Relaxed structures from a DFT study of the Σ17 (334)[1-10] symmetric tilt grain boundary in CsCl-type RhAl

They can include metastable forms and reference structures, such as a clean host or a free molecule. Learned potentials proposed many of the starting structures, and made any amorphous part.

One form of the boundary (48 Al and 48 Rh atoms), relaxed in r2SCAN:
96
Lattice="4.2123 0 0 0 12.2808 0 0 0 25.3938" pbc="T T T"
Al 2.106 3.584 0.285
Rh 0 9.752 0.296
Rh 2.106 6.123 0.81
Al 0 12.267 0.793
Rh 0 2.508 1.299
Al 2.106 8.668 1.322
Rh 2.106 11.178 1.824
Al 0 5.036 1.851
Al 2.106 1.404 2.279
Rh 0 7.588 2.283
Rh 2.106 3.932 2.843
Al 0 10.11 2.901
Rh 0 0.324 3.313
Al 2.106 6.472 3.343
Rh 2.106 9.016 3.845
Al 0 2.873 3.922
Rh 0 5.36 4.349
Al 2.106 11.488 4.486
Rh 2.106 1.756 4.765
Al 0 7.896 4.788
Al 2.106 4.34 5.418
Rh 0 10.457 5.437
Al 0 0.695 5.811
Rh 2.106 6.8 5.793
Al 2.106 9.481 6.987
Al 2.106 2.268 7.097
Al 0 5.73 7.123
Rh 0 8.223 7.148
Rh 2.106 12.03 7.13
Rh 0 3.268 8.019
Al 0 0.678 8.457
Rh 2.106 6.92 8.523
Al 2.106 4.45 8.828
Rh 0 10.471 8.838
Rh 2.106 1.777 9.479
Al 0 7.952 9.521
Al 2.106 11.496 9.77
Rh 0 5.431 9.952
Al 0 2.902 10.455
Rh 2.106 9.045 10.485
Rh 0 0.357 10.957
Al 2.106 6.503 10.958
Al 0 10.141 11.388
Rh 2.106 3.968 11.464
Al 2.106 1.437 11.987
Rh 0 7.599 12.016
Al 0 5.066 12.455
Rh 2.106 11.216 12.454
Rh 0 2.529 12.993
Al 2.106 8.697 12.982
Al 0 0.014 13.49
Rh 2.106 6.158 13.507
Al 2.106 3.612 14.019
Rh 0 9.773 13.995
Rh 2.106 1.102 14.521
Al 0 7.245 14.547
Rh 0 4.693 14.98
Al 2.106 10.877 14.976
Rh 2.106 8.349 15.54
Al 0 2.171 15.598
Al 2.106 5.809 16.04
Rh 0 11.956 16.009
Rh 2.106 3.265 16.541
Al 0 9.407 16.619
Rh 0 6.921 17.046
Al 2.106 0.793 17.183
Al 0 4.385 17.485
Rh 2.106 10.525 17.462
Rh 0 1.824 18.134
Al 2.106 7.941 18.115
Rh 2.106 5.481 18.49
Al 0 11.586 18.508
Al 2.106 2.8 19.684
Rh 2.106 0.251 19.827
Rh 0 4.058 19.845
Al 0 6.551 19.819
Al 2.106 10.013 19.794
Rh 0 9.013 20.716
Rh 2.106 5.361 21.22
Al 0 11.603 21.154
Rh 0 1.81 21.535
Al 2.106 7.831 21.525
Al 0 4.329 22.218
Rh 2.106 10.504 22.176
Al 2.106 0.785 22.467
Rh 0 6.85 22.649
Rh 2.106 3.236 23.182
Al 0 9.379 23.152
Al 2.106 5.777 23.655
Rh 0 11.924 23.654
Al 0 2.14 24.085
Rh 2.106 8.312 24.161
Rh 0 4.682 24.713
Al 2.106 10.844 24.684
Rh 2.106 1.065 25.151
Al 0 7.214 25.151

One form of the boundary (48 Al and 48 Rh atoms), relaxed in r2SCAN:
96
Lattice="4.2123 0 0 0 12.2808 0 0 0 25.4111" pbc="T T T"
Rh 3.159 5.423 0.285
Al 1.053 11.55 0.273
Rh 1.053 1.817 0.818
Al 3.159 7.943 0.829
Al 1.053 4.338 1.275
Rh 3.159 10.464 1.287
Al 3.159 0.731 1.831
Rh 1.053 6.858 1.819
Rh 3.159 3.264 2.316
Al 1.053 9.371 2.335
Rh 1.053 11.911 2.819
Al 3.159 5.783 2.858
Al 1.053 2.168 3.402
Rh 3.159 8.281 3.361
Rh 1.053 4.697 3.794
Al 3.159 10.796 3.775
Rh 3.159 1.093 4.327
Al 1.053 7.235 4.468
Al 3.159 3.553 4.915
Rh 1.053 9.686 4.871
Al 1.053 0.046 5.435
Rh 3.159 6.158 5.387
Rh 1.053 2.481 5.94
Al 3.159 8.627 6.001
Rh 3.159 11.207 6.126
Al 1.053 5.028 6.192
Al 3.159 1.377 7.405
Rh 3.159 4.019 7.405
Rh 1.053 7.533 7.405
Al 1.053 10.245 7.405
Al 1.053 5.028 8.618
Rh 3.159 11.207 8.683
Al 3.159 8.627 8.809
Rh 1.053 2.481 8.87
Al 1.053 0.046 9.374
Rh 3.159 6.158 9.423
Al 3.159 3.553 9.895
Rh 1.053 9.686 9.938
Al 1.053 7.235 10.342
Rh 3.159 1.093 10.482
Rh 1.053 4.697 11.016
Al 3.159 10.796 11.035
Al 1.053 2.168 11.407
Rh 3.159 8.281 11.449
Al 3.159 5.783 11.951
Rh 1.053 11.911 11.99
Rh 3.159 3.264 12.494
Al 1.053 9.371 12.474
Al 3.159 0.731 12.979
Rh 1.053 6.858 12.991
Al 1.053 4.338 13.535
Rh 3.159 10.464 13.523
Rh 1.053 1.817 13.992
Al 3.159 7.943 13.981
Rh 3.159 5.423 14.524
Al 1.053 11.55 14.536
Al 3.159 2.91 15.041
Rh 1.053 9.017 15.021
Rh 3.159 0.37 15.525
Al 1.053 6.498 15.564
Rh 1.053 3.999 16.066
Al 3.159 10.113 16.108
Al 1.053 1.485 16.481
Rh 3.159 7.584 16.499
Rh 1.053 11.188 17.033
Al 3.159 5.046 17.173
Rh 3.159 2.594 17.577
Al 1.053 8.728 17.62
Rh 1.053 6.123 18.093
Al 3.159 12.234 18.141
Rh 3.159 9.8 18.645
Al 1.053 3.654 18.706
Rh 1.053 1.074 18.832
Al 3.159 7.253 18.897
Al 3.159 2.036 20.11
Rh 3.159 4.748 20.11
Rh 1.053 8.262 20.11
Al 1.053 10.904 20.11
Al 3.159 7.253 21.323
Rh 1.053 1.074 21.389
Al 1.053 3.654 21.515
Rh 3.159 9.8 21.575
Rh 1.053 6.123 22.128
Al 3.159 12.234 22.08
Rh 3.159 2.594 22.644
Al 1.053 8.728 22.601
Al 3.159 5.046 23.048
Rh 1.053 11.188 23.188
Al 1.053 1.485 23.74
Rh 3.159 7.584 23.721
Al 3.159 10.113 24.113
Rh 1.053 3.999 24.155
Rh 3.159 0.37 24.696
Al 1.053 6.498 24.657
Al 3.159 2.91 25.18
Rh 1.053 9.017 25.199

One form of the boundary (48 Al and 48 Rh atoms), relaxed in r2SCAN:
96
Lattice="4.2123 0 0 0 12.2808 0 0 0 25.2346" pbc="T T T"
Al 0 1.242 0.232
Rh 2.106 7.421 0.21
Rh 0 3.798 0.754
Al 2.106 9.921 0.807
Rh 2.106 0.154 1.27
Al 0 6.342 1.259
Al 2.106 2.714 1.758
Rh 0 8.849 1.803
Rh 2.106 5.249 2.26
Al 0 11.333 2.416
Rh 0 1.612 2.72
Al 2.106 7.755 2.748
Al 0 4.207 3.317
Rh 2.106 10.274 3.399
Al 2.106 0.484 3.756
Rh 0 6.649 3.777
Rh 2.106 3.046 4.224
Al 0 9.395 4.749
Al 2.106 5.495 4.935
Rh 0 11.928 5.03
Al 0 2.125 5.096
Rh 2.106 8.033 5.186
Rh 0 4.434 5.89
Al 0 6.966 6.246
Al 2.106 0.825 6.367
Rh 2.106 10.574 6.723
Rh 0 1.892 7.427
Al 2.106 8.265 7.517
Rh 2.106 5.787 7.582
Al 0 11.635 7.678
Al 2.106 3.255 7.863
Rh 0 9.186 8.389
Rh 2.106 0.508 8.836
Al 0 6.625 8.857
Rh 0 4.134 9.214
Al 2.106 10.348 9.296
Al 0 1.614 9.865
Rh 2.106 7.752 9.893
Al 2.106 5.192 10.196
Rh 0 11.39 10.353
Rh 2.106 2.708 10.81
Al 0 8.854 10.854
Rh 0 6.294 11.343
Al 2.106 0.202 11.353
Al 0 3.781 11.805
Rh 2.106 9.938 11.859
Rh 0 1.281 12.403
Al 2.106 7.383 12.38
Rh 2.106 4.86 12.827
Al 0 11.039 12.85
Al 2.106 2.359 13.425
Rh 0 8.483 13.371
Al 0 5.939 13.877
Rh 2.106 12.127 13.887
Rh 0 3.432 14.42
Al 2.106 9.567 14.376
Rh 2.106 7.031 14.877
Al 0 0.948 15.034
Rh 0 10.669 15.337
Al 2.106 4.526 15.365
Al 0 8.074 15.934
Rh 2.106 2.007 16.016
Rh 0 5.632 16.394
Al 2.106 11.797 16.373
Rh 2.106 9.235 16.841
Al 0 2.885 17.367
Rh 0 0.353 17.648
Al 2.106 6.786 17.552
Al 0 10.156 17.713
Rh 2.106 4.248 17.803
Rh 0 7.847 18.507
Al 0 5.315 18.863
Al 2.106 11.456 18.984
Rh 2.106 1.707 19.34
Rh 0 10.389 20.044
Al 2.106 4.015 20.134
Rh 2.106 6.493 20.2
Al 0 0.645 20.295
Al 2.106 9.026 20.481
Rh 0 3.095 21.006
Al 0 5.656 21.474
Rh 2.106 11.773 21.453
Rh 0 8.147 21.831
Al 2.106 1.933 21.913
Rh 2.106 4.529 22.51
Al 0 10.666 22.482
Al 2.106 7.089 22.814
Rh 0 0.891 22.97
Rh 2.106 9.573 23.427
Al 0 3.426 23.472
Rh 0 5.987 23.96
Al 2.106 12.079 23.971
Al 0 8.5 24.423
Rh 2.106 2.343 24.476
Al 2.106 4.898 24.998
Rh 0 11 25.02

One form of the boundary (94 Al and 94 Rh atoms), relaxed in r2SCAN:
188
Lattice="8.4246 0 0 0 12.2808 0 0 0 24.9326" pbc="T T T"
Rh 2.022 5.064 0.369
Rh 6.222 5.074 0.398
Al 4.124 11.197 0.41
Al 8.336 11.193 0.403
Rh 4.13 1.465 0.815
Al 2.012 7.573 0.829
Rh 8.342 1.443 0.883
Al 6.226 7.596 0.933
Al 4.132 4 1.448
Rh 2.012 10.098 1.399
Rh 6.228 10.114 1.417
Al 8.346 3.98 1.46
Al 2.012 0.344 1.873
Al 6.243 0.349 1.874
Rh 4.119 6.517 1.879
Rh 8.321 6.476 1.866
Rh 2.021 2.901 2.375
Rh 6.262 2.908 2.39
Al 4.12 9.048 2.507
Al 8.304 9.054 2.48
Rh 4.128 11.522 2.904
Al 2.043 5.351 3.016
Al 6.24 5.378 3.039
Rh 8.332 11.548 2.951
Al 4.148 1.805 3.257
Rh 1.984 7.903 3.297
Rh 6.207 7.972 3.448
Al 8.36 1.837 3.52
Rh 4.152 4.331 3.967
Rh 8.38 4.289 4.039
Al 2.018 10.52 3.992
Al 6.164 10.465 4.11
Rh 6.246 0.748 4.269
Rh 2.058 0.761 4.275
Al 4.169 6.843 4.339
Al 8.325 6.83 4.318
Rh 8.314 9.4 5.042
Al 1.908 3.195 5.534
Rh 4.205 2.119 5.6
Al 6.482 3.246 5.623
Rh 2.095 5.848 5.597
Rh 6.328 5.849 5.596
Al 2.118 8.363 5.594
Al 4.181 11.906 5.585
Al 0.018 12.053 5.583
Rh 4.323 9.371 6.222
Rh 2.155 0.743 6.92
Rh 6.383 0.751 6.894
Al 0.044 6.836 6.851
Al 4.309 6.798 6.88
Rh 0.057 4.28 7.142
Al 6.486 10.455 7.051
Rh 4.276 4.307 7.232
Al 2.188 10.509 7.197
Al 0.056 1.831 7.667
Rh 6.435 7.956 7.746
Al 4.28 1.778 7.929
Rh 2.219 7.881 7.893
Al 2.185 5.327 8.17
Al 6.387 5.365 8.156
Rh 0.075 11.519 8.229
Rh 4.312 11.513 8.274
Al 0.09 9.035 8.689
Al 4.331 9.022 8.735
Rh 2.166 2.88 8.816
Rh 6.405 2.89 8.8
Al 2.176 0.322 9.314
Al 6.419 0.332 9.301
Rh 0.095 6.487 9.305
Rh 4.316 6.468 9.34
Al 0.082 3.97 9.725
Al 4.291 3.971 9.749
Rh 2.179 10.08 9.789
Rh 6.427 10.095 9.769
Rh 0.082 1.443 10.318
Al 6.415 7.576 10.26
Rh 4.297 1.424 10.357
Al 2.199 7.553 10.362
Rh 2.186 5.044 10.822
Rh 6.421 5.053 10.793
Al 0.085 11.185 10.788
Al 4.303 11.167 10.769
Al 2.184 2.528 11.324
Al 6.415 2.535 11.309
Rh 0.087 8.656 11.334
Rh 4.306 8.654 11.31
Al 0.091 6.136 11.824
Al 4.303 6.124 11.836
Rh 2.19 12.269 11.826
Rh 6.406 12.274 11.824
Rh 0.095 3.61 12.344
Rh 4.299 3.602 12.331
Al 2.182 9.726 12.349
Al 6.414 9.734 12.329
Rh 6.402 7.217 12.836
Al 0.089 1.088 12.869
Al 4.3 1.084 12.876
Rh 2.203 7.206 12.864
Al 6.413 4.708 13.296
Rh 0.082 10.838 13.349
Rh 4.295 10.816 13.282
Al 2.199 4.685 13.399
Rh 2.196 2.167 13.884
Rh 6.413 2.183 13.865
Al 0.079 8.301 13.927
Al 4.292 8.281 13.914
Rh 0.104 5.805 14.332
Rh 4.306 5.763 14.345
Al 2.181 11.931 14.34
Al 6.413 11.937 14.34
Rh 6.404 9.38 14.842
Al 0.121 3.227 14.946
Rh 2.163 9.373 14.856
Al 4.305 3.232 14.973
Rh 0.093 0.733 15.418
Rh 4.297 0.758 15.371
Al 2.185 6.903 15.505
Al 6.381 6.93 15.482
Al 4.277 10.476 15.724
Rh 6.441 4.378 15.763
Rh 2.218 4.309 15.914
Al 0.065 10.444 15.986
Rh 4.273 7.95 16.434
Al 6.407 1.761 16.458
Rh 0.044 7.992 16.505
Al 2.26 1.816 16.576
Rh 2.178 11.533 16.735
Rh 6.366 11.52 16.741
Al 4.255 5.438 16.806
Al 0.1 5.451 16.784
Rh 0.111 2.881 17.508
Al 8.407 0.228 18.049
Al 6.517 9.086 18.001
Al 4.244 0.375 18.051
Al 6.307 3.918 18.06
Rh 2.097 6.432 18.062
Rh 6.33 6.433 18.063
Al 1.943 9.035 18.089
Rh 4.22 10.162 18.066
Rh 4.102 2.909 18.689
Al 8.38 5.445 19.318
Al 4.115 5.483 19.347
Rh 2.042 11.53 19.36
Rh 6.27 11.538 19.386
Al 1.939 1.826 19.517
Rh 8.368 8 19.608
Al 6.236 1.772 19.663
Rh 4.148 7.973 19.699
Al 8.369 10.45 20.133
Rh 1.989 4.325 20.212
Rh 6.206 4.4 20.359
Al 4.144 10.502 20.395
Al 2.038 6.916 20.622
Al 6.239 6.954 20.636
Rh 4.112 0.768 20.74
Rh 8.349 0.762 20.695
Al 8.335 3.246 21.156
Al 4.094 3.259 21.201
Rh 2.02 9.391 21.266
Rh 6.258 9.401 21.282
Rh 4.109 5.813 21.806
Rh 8.329 5.793 21.771
Al 2.005 11.949 21.767
Al 6.248 11.959 21.78
Rh 1.997 2.186 22.236
Al 4.133 8.31 22.216
Al 8.343 8.311 22.192
Rh 6.245 2.201 22.255
Al 2.009 4.705 22.727
Al 6.225 4.728 22.828
Rh 8.343 10.838 22.785
Rh 4.128 10.856 22.824
Al 4.122 1.114 23.235
Al 8.339 1.096 23.254
Rh 2.003 7.228 23.259
Rh 6.239 7.237 23.288
Rh 4.119 3.627 23.776
Rh 8.338 3.625 23.8
Al 2.01 9.746 23.775
Al 6.241 9.753 23.79
Rh 2.018 0.007 24.29
Rh 6.235 0.012 24.292
Al 8.334 6.145 24.29
Al 4.121 6.157 24.303
Al 2.01 2.546 24.795
Al 6.242 2.555 24.816
Rh 4.126 8.679 24.797
Rh 8.329 8.671 24.811

The cleaved cell (48 Al and 48 Rh atoms), relaxed in r2SCAN:
96
Lattice="4.2123 0 0 0 12.2808 0 0 0 38.2346" pbc="T T F"
Al 0.001 4.583 7.113
Rh 2.107 10.62 7.122
Al 2.107 8.159 7.471
Rh 0.001 2.101 7.609
Al 0.001 11.772 7.867
Rh 2.107 5.62 8.046
Al 2.107 3.071 8.426
Rh 0.001 9.215 8.518
Al 0.001 6.763 8.867
Rh 2.107 0.585 9.003
Al 2.107 10.353 9.483
Rh 0.001 4.207 9.594
Al 0.001 1.666 10.008
Rh 2.107 7.796 10.042
Al 2.107 5.279 10.514
Rh 0.001 11.445 10.554
Al 0.001 8.906 10.986
Rh 2.107 2.765 11.08
Al 2.107 0.258 11.499
Rh 0.001 6.368 11.542
Rh 2.107 9.994 12.044
Al 0.001 3.828 12.102
Al 2.107 7.46 12.545
Rh 0.001 1.335 12.611
Al 0.001 11.097 13.028
Rh 2.107 4.929 13.07
Rh 0.001 8.552 13.55
Al 2.107 2.406 13.654
Al 0.001 6.02 14.072
Rh 2.107 12.182 14.075
Al 2.107 9.628 14.556
Rh 0.001 3.495 14.661
Rh 2.107 7.103 15.072
Al 0.001 1.003 15.22
Rh 0.001 10.728 15.525
Al 2.107 4.599 15.582
Al 0.001 8.144 16.116
Rh 2.107 2.063 16.23
Rh 0.001 5.707 16.601
Al 2.107 11.853 16.553
Rh 2.107 9.299 17.034
Al 0.001 2.951 17.565
Al 2.107 6.853 17.746
Rh 0.001 0.419 17.836
Al 0.001 10.223 17.898
Rh 2.107 4.315 18.008
Rh 0.001 7.917 18.703
Al 0.001 5.387 19.068
Al 2.107 11.527 19.167
Rh 2.107 1.777 19.532
Rh 0.001 10.456 20.227
Al 2.107 4.082 20.337
Rh 2.107 6.559 20.398
Al 0.001 0.713 20.488
Al 2.107 9.091 20.669
Rh 0.001 3.158 21.2
Rh 2.107 11.847 21.634
Al 0.001 5.713 21.682
Rh 0.001 8.203 22.005
Al 2.107 2.003 22.119
Rh 2.107 4.587 22.709
Al 0.001 10.74 22.653
Al 2.107 7.143 23.014
Rh 0.001 0.962 23.163
Rh 2.107 9.636 23.573
Al 0.001 3.488 23.678
Rh 0.001 6.042 24.16
Al 2.107 12.161 24.163
Al 0.001 8.547 24.58
Rh 2.107 2.411 24.684
Al 2.107 4.956 25.207
Rh 0.001 11.07 25.165
Rh 2.107 7.476 25.623
Al 0.001 1.319 25.689
Al 2.107 9.968 26.133
Rh 0.001 3.854 26.191
Rh 2.107 0.228 26.692
Al 0.001 6.398 26.736
Al 2.107 2.765 27.249
Rh 0.001 8.906 27.154
Rh 2.107 5.304 27.681
Al 0.001 11.419 27.721
Rh 0.001 1.655 28.192
Al 2.107 7.806 28.227
Rh 2.107 10.347 28.641
Al 0.001 4.212 28.751
Rh 0.001 6.725 29.232
Al 2.107 0.622 29.367
Rh 2.107 3.074 29.716
Al 0.001 9.211 29.809
Rh 0.001 11.76 30.189
Al 2.107 5.632 30.367
Rh 2.107 8.241 30.626
Al 0.001 2.019 30.764
Rh 0.001 4.479 31.113
Al 2.107 10.724 31.121

The cleaved cell (48 Al and 48 Rh atoms), relaxed in r2SCAN:
96
Lattice="4.2123 0 0 0 12.2808 0 0 0 38.2346" pbc="T T F"
Rh 2.107 10.629 6.872
Al 2.107 8.192 7.268
Rh 0.001 1.967 7.363
Al 0.001 11.763 7.648
Rh 2.107 5.683 7.829
Al 2.107 3.084 8.152
Rh 0.001 9.189 8.253
Al 0.001 6.669 8.626
Rh 2.107 0.566 8.774
Al 2.107 10.339 9.232
Rh 0.001 4.167 9.256
Al 0.001 1.657 9.742
Rh 2.107 7.799 9.79
Al 2.107 5.249 10.221
Rh 0.001 11.413 10.291
Al 0.001 8.877 10.729
Rh 2.107 2.734 10.822
Al 2.107 0.234 11.249
Rh 0.001 6.353 11.275
Al 0.001 3.818 11.77
Rh 2.107 9.971 11.784
Rh 0.001 1.311 12.346
Al 2.107 7.432 12.283
Rh 2.107 4.906 12.794
Al 0.001 11.072 12.77
Rh 0.001 8.531 13.294
Al 2.107 2.386 13.379
Al 0.001 5.991 13.797
Rh 2.107 12.155 13.813
Al 2.107 9.604 14.296
Rh 0.001 3.472 14.376
Rh 2.107 7.077 14.806
Al 0.001 0.981 14.951
Al 2.107 4.571 15.306
Rh 0.001 10.707 15.269
Al 0.001 8.118 15.85
Rh 2.107 2.04 15.958
Rh 0.001 5.678 16.327
Al 2.107 11.831 16.295
Rh 2.107 9.274 16.772
Al 0.001 2.932 17.278
Al 2.107 6.825 17.475
Rh 0.001 0.397 17.579
Al 0.001 10.199 17.64
Rh 2.107 4.29 17.738
Rh 0.001 7.89 18.436
Al 0.001 5.358 18.792
Al 2.107 11.504 18.91
Rh 2.107 1.746 19.274
Rh 0.001 10.43 19.97
Al 2.107 4.05 20.069
Rh 2.107 6.528 20.127
Al 0.001 0.685 20.234
Al 2.107 9.057 20.383
Rh 0.001 3.128 20.945
Al 0.001 5.682 21.403
Rh 2.107 11.817 21.381
Rh 0.001 8.177 21.738
Al 2.107 1.973 21.863
Rh 2.107 4.557 22.443
Al 0.001 10.711 22.398
Al 2.107 7.116 22.741
Rh 0.001 0.93 22.914
Rh 2.107 9.609 23.318
Al 0.001 3.454 23.419
Rh 0.001 6.009 23.881
Al 2.107 12.131 23.915
Al 0.001 8.52 24.314
Rh 2.107 2.382 24.432
Al 2.107 4.919 24.941
Rh 0.001 11.037 24.92
Al 0.001 1.288 25.444
Rh 2.107 7.444 25.354
Rh 0.001 3.824 25.933
Al 2.107 9.942 25.885
Rh 2.107 0.199 26.449
Al 0.001 6.358 26.409
Rh 0.001 8.866 26.9
Al 2.107 2.733 27.012
Rh 2.107 5.28 27.427
Al 0.001 11.392 27.481
Rh 0.001 1.637 27.944
Al 2.107 7.784 27.944
Rh 2.107 10.288 28.403
Al 0.001 4.172 28.492
Rh 0.001 6.712 28.891
Al 2.107 0.577 29.154
Rh 2.107 3.048 29.501
Al 0.001 9.256 29.595
Rh 0.001 11.74 29.936
Al 2.107 5.566 30.089
Rh 2.107 8.117 30.422
Al 0.001 1.975 30.536
Rh 0.001 4.564 30.875
Al 2.107 10.648 30.942
Al 0.001 7.095 31.362
